Relaxed structures: P21/c Pt5Se4(10-2) on C2/m CoGe(100)

1 cell of Pt5Se4(10-2) on 4 of CoGe(100), with [010] along [001]; the film is strained by +4.8% and −4.5% in the plane and −0.1% along its normal. The learned potential PET-MAD placed the film on the substrate, for up to three pairs of terminations. DFT then relaxed up to 6 Å on each side of the interface, with the rest of the substrate held and the rest of the film rigid, and the same atoms of each slab alone.

The interface (48 Co, 48 Ge, 30 Pt and 24 Se atoms), relaxed in r2SCAN+rVV10:
150
Lattice="0 4.8611 0 -14.816 0 0 0 0 43.2" pbc="T T F"
Ge -11.115 3.121 6.682
Ge -7.411 3.121 6.682
Ge -3.707 3.121 6.682
Ge -0.003 3.121 6.682
Co -12.968 4.34 7.332
Co -9.264 4.34 7.332
Co -5.56 4.34 7.332
Co -1.856 4.34 7.332
Co -12.968 1.952 7.393
Co -9.264 1.952 7.393
Co -5.56 1.952 7.393
Co -1.856 1.952 7.393
Ge -11.115 0.685 8.04
Ge -7.411 0.685 8.04
Ge -3.707 0.685 8.04
Ge -0.003 0.685 8.04
Ge -12.965 3.181 9.419
Ge -9.261 3.181 9.419
Ge -5.557 3.181 9.419
Ge -1.853 3.181 9.419
Co -12.964 0.737 9.569
Co -9.26 0.737 9.569
Co -5.556 0.737 9.569
Co -1.852 0.737 9.569
Co -11.113 4.12 10.741
Co -7.409 4.12 10.741
Co -3.705 4.12 10.741
Co -0.001 4.12 10.741
Ge -11.113 1.685 10.886
Ge -7.409 1.685 10.886
Ge -3.705 1.685 10.886
Ge -0.001 1.685 10.886
Ge -12.964 4.174 12.181
Ge -9.26 4.174 12.181
Ge -5.556 4.174 12.181
Ge -1.852 4.174 12.181
Co -11.112 0.509 12.978
Co -7.408 0.509 12.978
Co -3.704 0.509 12.978
Co 0 0.509 12.978
Co -11.112 2.94 12.978
Co -7.408 2.94 12.978
Co -3.704 2.94 12.978
Co 0 2.94 12.978
Ge -12.964 1.706 13.774
Ge -9.26 1.706 13.774
Ge -5.556 1.706 13.774
Ge -1.852 1.706 13.774
Ge -11.112 4.174 15.072
Ge -7.408 4.174 15.072
Ge -3.704 4.174 15.072
Ge 0 4.174 15.072
Co -11.112 1.733 15.216
Co -7.408 1.733 15.216
Co -3.704 1.733 15.216
Co 0 1.733 15.216
Co -12.964 0.246 16.437
Co -9.26 0.246 16.437
Co -5.556 0.246 16.437
Co -1.852 0.246 16.437
Ge -12.964 2.667 16.581
Ge -9.26 2.667 16.581
Ge -5.556 2.667 16.581
Ge -1.852 2.667 16.581
Ge -14.81 0.271 17.87
Ge -11.112 0.284 17.861
Ge -7.406 0.27 17.875
Ge -3.704 0.28 17.861
Co -12.957 1.456 18.69
Co -9.268 1.458 18.683
Co -5.552 1.451 18.695
Co -1.852 1.454 18.683
Co -12.95 3.907 18.687
Co -9.266 3.906 18.671
Co -5.549 3.899 18.699
Co -1.853 3.898 18.669
Ge -7.405 2.648 19.381
Ge -14.813 2.651 19.381
Ge -3.696 2.679 19.415
Ge -11.106 2.678 19.458
Ge -9.283 0.328 20.81
Ge -1.908 0.299 20.782
Ge -12.922 0.349 20.853
Ge -5.47 0.296 20.85
Co -5.503 2.644 20.917
Co -12.958 2.7 20.897
Co -9.244 2.729 20.884
Co -1.869 2.695 20.894
Ge -7.355 3.639 21.893
Ge -14.808 3.691 21.908
Co -11.042 1.261 22.123
Co -3.609 1.094 22.204
Co -7.34 1.137 22.33
Co -14.759 1.27 22.349
Ge -3.758 3.482 22.334
Ge -11.196 3.712 22.296
Se -2.068 1 23.927
Se -9.599 1.467 23.948
Pt -7.774 3.163 24.171
Pt -0.292 4.148 24.198
Se -6.24 0.245 24.326
Se -13.598 2.189 24.336
Pt -3.804 4.258 24.795
Pt -11.238 3.115 24.884
Pt -1.798 2.64 25.699
Pt -9.229 4.704 25.711
Pt -14.6 0.924 26.223
Pt -7.193 1.568 26.192
Se -4.921 2.752 26.449
Se -12.362 4.614 26.499
Pt -3.349 0.93 27.044
Pt -10.757 1.557 27.072
Se -8.803 3.004 27.374
Se -1.408 4.337 27.369
Se -6.639 0.717 28.496
Se -14.057 1.779 28.515
Pt -4.756 4.054 28.637
Pt -12.164 3.286 28.656
Se -10.548 0.26 29.147
Se -3.146 2.218 29.152
Pt -0.875 3.21 29.62
Pt -8.276 4.15 29.618
Pt -13.687 0.026 30.187
Pt -6.275 2.46 30.189
Pt -4.276 0.763 30.76
Pt -11.68 1.702 30.759
Se -9.405 2.695 31.226
Se -2.005 4.651 31.233
Pt -7.782 0.857 31.721
Pt -0.377 1.63 31.718
Se -13.295 3.135 31.897
Se -5.891 4.204 31.904
Se -11.162 0.62 33.068
Se -3.755 1.858 33.071
Pt -1.831 3.364 33.292
Pt -9.239 3.977 33.292
Se -0.18 0.278 33.829
Se -7.591 2.199 33.837
Pt -5.372 3.351 34.22
Pt -12.779 3.986 34.215
Pt -3.309 0.11 34.796
Pt -10.716 2.372 34.79
Pt -8.705 0.654 35.34
Pt -1.295 1.822 35.336
Se -13.839 2.608 36.032
Se -6.433 4.733 36.033
Pt -12.232 0.756 36.163
Pt -4.826 1.724 36.167
Se -2.922 3.243 36.52
Se -10.331 4.095 36.517

The strained slab of P21/c Pt5Se4(10-2) alone (30 Pt and 24 Se atoms), relaxed in r2SCAN+rVV10:
54
Lattice="0 4.8611 0 -14.816 0 0 0 0 25.92" pbc="T T F"
Se -2.21 0.847 6.679
Se -9.621 1.625 6.679
Pt -7.739 3.167 6.99
Pt -0.33 4.165 6.994
Se -6.124 0.138 7.126
Se -13.532 2.332 7.13
Pt -11.228 3.103 7.824
Pt -3.818 4.23 7.82
Pt -1.805 2.564 8.421
Pt -9.213 4.768 8.42
Pt -14.575 0.912 8.947
Pt -7.165 1.559 8.943
Se -4.941 2.698 9.324
Se -12.351 4.633 9.329
Pt -3.304 0.931 9.873
Pt -10.711 1.538 9.874
Se -8.763 3.042 10.107
Se -1.358 4.289 10.108
Se -6.638 0.708 11.256
Se -14.053 1.765 11.26
Pt -12.153 3.267 11.429
Pt -4.746 4.057 11.425
Se -10.53 0.251 11.917
Se -3.128 2.209 11.923
Pt -0.857 3.202 12.39
Pt -8.257 4.142 12.388
Pt -13.669 0.018 12.957
Pt -6.257 2.452 12.959
Pt -4.257 0.754 13.53
Pt -11.661 1.693 13.529
Se -9.387 2.686 13.996
Se -1.986 4.643 14.003
Pt -7.764 0.849 14.491
Pt -0.359 1.622 14.488
Se -13.277 3.126 14.667
Se -5.872 4.196 14.675
Se -11.143 0.611 15.838
Se -3.737 1.849 15.841
Pt -1.813 3.355 16.063
Pt -9.221 3.968 16.062
Se -0.162 0.27 16.6
Se -7.573 2.19 16.607
Pt -5.354 3.342 16.991
Pt -12.761 3.978 16.985
Pt -3.291 0.101 17.567
Pt -10.698 2.364 17.561
Pt -8.687 0.645 18.11
Pt -1.277 1.813 18.106
Se -13.821 2.6 18.802
Se -6.415 4.724 18.804
Pt -12.214 0.748 18.933
Pt -4.808 1.715 18.937
Se -2.904 3.235 19.291
Se -10.313 4.087 19.287

The interface (48 Co, 48 Ge, 30 Pt and 24 Se atoms), relaxed in r2SCAN+rVV10:
150
Lattice="0 4.8611 0 -14.816 0 0 0 0 43.2" pbc="T T F"
Ge -12.967 3.108 6.758
Ge -9.264 3.108 6.758
Ge -5.559 3.108 6.758
Ge -1.855 3.108 6.758
Co -12.968 0.704 7.038
Co -9.264 0.704 7.038
Co -5.56 0.704 7.038
Co -1.856 0.704 7.038
Co -11.117 4.099 7.979
Co -7.413 4.099 7.979
Co -3.709 4.099 7.979
Co -0.005 4.099 7.979
Ge -11.116 1.676 8.136
Ge -7.412 1.676 8.136
Ge -3.708 1.676 8.136
Ge -0.004 1.676 8.136
Ge -12.967 4.182 9.443
Ge -9.263 4.182 9.443
Ge -5.559 4.182 9.443
Ge -1.855 4.182 9.443
Co -11.114 0.507 10.23
Co -7.41 0.507 10.23
Co -3.706 0.507 10.23
Co -0.002 0.507 10.23
Co -11.114 2.938 10.24
Co -7.41 2.938 10.24
Co -3.706 2.938 10.24
Co -0.002 2.938 10.24
Ge -12.966 1.703 11.017
Ge -9.262 1.703 11.017
Ge -5.558 1.703 11.017
Ge -1.854 1.703 11.017
Ge -11.112 4.174 12.321
Ge -7.408 4.174 12.321
Ge -3.704 4.174 12.321
Ge 0 4.174 12.321
Co -11.112 1.733 12.465
Co -7.408 1.733 12.465
Co -3.704 1.733 12.465
Co 0 1.733 12.465
Co -12.964 0.246 13.686
Co -9.26 0.246 13.686
Co -5.556 0.246 13.686
Co -1.852 0.246 13.686
Ge -12.964 2.667 13.829
Ge -9.26 2.667 13.829
Ge -5.556 2.667 13.829
Ge -1.852 2.667 13.829
Ge -11.112 0.273 15.127
Ge -7.408 0.273 15.127
Ge -3.704 0.273 15.127
Ge 0 0.273 15.127
Co -12.964 1.47 15.924
Co -9.26 1.47 15.924
Co -5.556 1.47 15.924
Co -1.852 1.47 15.924
Co -12.964 3.901 15.924
Co -9.26 3.901 15.924
Co -5.556 3.901 15.924
Co -1.852 3.901 15.924
Ge -11.112 2.667 16.72
Ge -7.408 2.667 16.72
Ge -3.704 2.667 16.72
Ge 0 2.667 16.72
Ge -12.991 0.283 18.007
Ge -9.249 0.28 18.02
Ge -5.559 0.281 18.013
Ge -1.847 0.266 18.022
Co -12.98 2.702 18.144
Co -9.239 2.706 18.178
Co -5.566 2.694 18.162
Co -1.859 2.686 18.177
Co -11.127 1.224 19.326
Co -14.787 1.212 19.398
Co -7.385 1.207 19.423
Co -3.735 1.197 19.394
Ge -11.164 3.605 19.462
Ge -3.759 3.583 19.521
Ge -14.8 3.583 19.57
Ge -7.352 3.6 19.558
Ge -9.208 1.213 20.814
Ge -1.837 1.206 20.768
Ge -12.991 1.217 20.859
Ge -5.603 1.226 20.871
Co -11.118 4.804 21.441
Co -3.769 4.765 21.537
Co -11.134 2.311 21.639
Co -0.029 4.807 21.591
Co -3.723 2.28 21.708
Co -7.369 4.746 21.654
Co -14.782 2.32 21.841
Ge -9.27 3.576 21.854
Ge -1.893 3.576 22.055
Co -7.302 2.272 22.161
Ge -12.911 3.721 22.342
Ge -5.475 3.606 22.613
Se -3.267 1.453 23.837
Se -10.675 2.169 23.966
Pt -1.307 4.791 24.026
Se -7.128 0.951 24.077
Pt -8.631 3.843 24.101
Se -14.643 2.821 24.296
Pt -4.867 4.731 24.823
Pt -12.297 3.715 24.92
Pt -10.222 0.426 25.613
Pt -2.83 3.147 25.578
Pt -0.822 1.478 26.128
Pt -8.198 2.137 26.081
Se -5.978 3.277 26.438
Se -13.412 0.362 26.487
Pt -4.347 1.466 26.99
Pt -11.76 2.135 27.029
Se -9.809 3.583 27.283
Se -2.422 4.857 27.253
Se -7.668 1.286 28.427
Se -0.276 2.349 28.462
Pt -13.191 3.858 28.61
Pt -5.776 4.63 28.584
Se -11.563 0.833 29.088
Se -4.162 2.792 29.093
Pt -1.89 3.784 29.561
Pt -9.291 4.724 29.559
Pt -14.703 0.6 30.128
Pt -7.29 3.034 30.13
Pt -5.291 1.336 30.701
Pt -12.695 2.275 30.7
Se -3.019 0.364 31.174
Se -10.42 3.269 31.167
Pt -8.797 1.431 31.662
Pt -1.392 2.204 31.659
Se -14.31 3.708 31.838
Se -6.906 4.778 31.846
Se -12.177 1.193 33.009
Se -4.771 2.432 33.012
Pt -2.846 3.937 33.234
Pt -10.254 4.55 33.233
Se -1.196 0.852 33.77
Se -8.606 2.772 33.778
Pt -6.387 3.924 34.162
Pt -13.794 4.56 34.156
Pt -4.324 0.683 34.738
Pt -11.731 2.946 34.731
Pt -9.72 1.228 35.281
Pt -2.31 2.396 35.277
Se -7.448 0.445 35.975
Se -0.038 3.182 35.973
Pt -13.247 1.33 36.104
Pt -5.841 2.297 36.108
Se -3.937 3.817 36.461
Se -11.346 4.669 36.458
